Relaxed structures from a DFT study of S substituting for Al at the Σ5 (310)[001] symmetric tilt grain boundary in L12 Al3Sc

They can include metastable forms and reference structures, such as a clean host or a free molecule. Learned potentials proposed many of the starting structures, and made any amorphous part.

A bicrystal and its third vector (Al131SSc44), relaxed in r2SCAN:
176
Lattice="8.1732 0 0 4.0866 12.923 -0.014 0.0001 -0.0316 29.1819" pbc="T T T"
Al 3.064 8.677 0.65
Al 7.151 8.677 0.65
Al 3.063 2.189 0.864
Al 7.153 2.189 0.864
Al 1.021 0.279 1.245
Al 5.108 0.282 1.244
Al 5.108 6.665 1.21
Al 9.194 6.667 1.207
Al 3.064 4.72 1.861
Al 7.151 4.72 1.861
Sc 7.151 11.26 1.944
Sc 11.238 11.26 1.944
Al 5.108 9.304 2.429
Al 9.194 9.305 2.432
Al 1.021 2.926 2.5
Al 5.108 2.925 2.503
Al 3.065 0.918 3.248
Al 7.15 0.918 3.248
Sc 3.063 7.355 3.217
Sc 7.152 7.355 3.217
Al 5.108 11.906 3.846
Al 9.194 11.908 3.845
Al 5.108 5.431 3.862
Al 9.194 5.429 3.859
Sc 3.064 3.517 4.533
Sc 7.151 3.517 4.533
Al 7.152 9.946 4.487
Al 11.236 9.946 4.487
Al 1.021 1.566 5.148
Al 5.108 1.563 5.148
Al 5.108 8.013 5.144
Al 9.194 8.005 5.151
Al 3.062 6.077 5.817
Al 7.153 6.077 5.817
Sc 7.149 12.545 5.779
Sc 11.239 12.545 5.779
Al 5.108 10.598 6.431
Al 9.194 10.599 6.416
Al 5.108 4.148 6.47
Al 9.194 4.151 6.471
Al 3.063 2.203 7.108
Al 7.152 2.203 7.108
Sc 3.071 8.65 7.106
Sc 7.144 8.65 7.106
Al 1.021 0.269 7.727
Al 5.108 0.266 7.726
Al 5.108 6.708 7.744
Al 9.194 6.715 7.76
Sc 3.074 4.772 8.424
Sc 7.141 4.772 8.424
Al 7.144 11.253 8.353
Al 11.244 11.253 8.353
Al 5.107 9.283 9.034
Al 9.194 9.349 8.974
Al 1.021 2.841 9.074
Al 5.108 2.843 9.08
Sc 3.067 0.891 9.671
Sc 7.148 0.891 9.671
Al 3.08 7.343 9.756
Al 7.135 7.343 9.756
Al 9.194 5.408 10.349
Al 5.107 11.893 10.29
Al 9.194 11.909 10.302
Al 5.108 5.468 10.409
Sc 7.137 9.974 10.88
Sc 11.251 9.974 10.88
Al 3.085 3.433 11.036
Al 7.13 3.433 11.036
Al 9.194 8.127 11.481
Al 1.021 1.492 11.659
Al 5.108 1.527 11.672
Al 5.108 8.036 11.829
Al 7.153 12.474 12.325
Al 11.236 12.474 12.325
Sc 2.942 6.037 12.446
Sc 7.273 6.037 12.446
Al 9.194 3.934 12.69
Al 5.108 4.064 12.742
Al 5.108 10.635 12.809
Al 9.194 10.662 12.777
S 9.194 7.291 13.616
Sc 3.074 2.206 13.837
Sc 7.142 2.206 13.837
Al 5.108 0.153 14.043
Al 1.021 0.141 14.052
Al 5.108 6.735 14.239
Sc 2.984 8.874 14.187
Sc 7.231 8.874 14.187
Al 9.195 4.222 15.247
Al 5.108 4.18 15.298
Al 5.108 10.663 15.465
Al 9.194 10.68 15.46
Al 3.016 6.182 15.833
Al 7.199 6.182 15.832
Al 7.155 12.571 15.838
Al 11.234 12.572 15.838
Sc 1.021 1.579 16.549
Al 5.108 8.136 16.493
Al 9.194 8.107 16.496
Sc 5.108 1.588 16.553
Al 3.055 3.552 17.034
Al 7.16 3.551 17.034
Al 7.161 9.938 17.125
Al 11.228 9.938 17.125
Sc 5.108 5.503 17.847
Sc 9.194 5.504 17.83
Al 5.108 11.934 17.863
Al 9.194 11.929 17.861
Al 3.063 0.953 18.459
Al 7.152 0.953 18.459
Al 3.059 7.428 18.476
Al 7.157 7.428 18.476
Al 1.021 2.909 19.097
Al 5.108 2.909 19.099
Sc 5.108 9.349 19.159
Sc 9.195 9.35 19.177
Al 3.065 4.843 19.762
Al 7.15 4.843 19.762
Al 7.148 11.3 19.764
Al 11.241 11.3 19.764
Sc 1.021 0.317 20.397
Sc 5.108 0.316 20.394
Al 5.108 6.777 20.43
Al 9.195 6.777 20.431
Al 3.064 2.263 21.044
Al 7.152 2.263 21.044
Al 3.066 8.707 21.086
Al 7.15 8.707 21.086
Sc 5.108 4.201 21.722
Sc 9.195 4.203 21.723
Al 5.108 10.658 21.722
Al 9.195 10.659 21.723
Al 7.151 12.596 22.344
Al 11.238 12.596 22.344
Al 3.064 6.137 22.361
Al 7.152 6.137 22.361
Al 1.021 1.617 22.981
Al 5.108 1.618 22.982
Sc 5.108 8.076 23.035
Sc 9.195 8.078 23.037
Al 3.065 3.57 23.658
Al 7.151 3.57 23.658
Al 7.151 10.017 23.68
Al 11.238 10.017 23.68
Sc 5.108 11.97 24.286
Sc 9.195 11.97 24.284
Al 5.108 5.503 24.354
Al 9.195 5.504 24.356
Al 3.065 0.966 24.911
Al 7.151 0.966 24.911
Al 3.064 7.396 24.973
Al 7.152 7.396 24.973
Sc 1.021 2.904 25.522
Sc 5.108 2.906 25.522
Al 5.108 9.425 25.626
Al 9.195 9.424 25.625
Al 7.152 11.343 26.259
Al 11.238 11.343 26.259
Al 3.064 4.801 26.373
Al 7.152 4.801 26.373
Al 1.021 0.386 26.93
Al 5.108 0.384 26.93
Sc 5.108 6.84 26.975
Sc 9.195 6.842 26.977
Al 3.065 8.825 27.298
Al 7.151 8.825 27.298
Al 3.065 2.198 27.4
Al 7.151 2.198 27.4
Sc 5.108 10.633 28.408
Sc 9.195 10.633 28.407
Al 7.152 12.677 28.638
Al 11.237 12.677 28.638
Sc 5.108 3.93 28.755
Sc 9.195 3.932 28.755
Al 3.066 6.061 28.799
Al 7.15 6.061 28.799
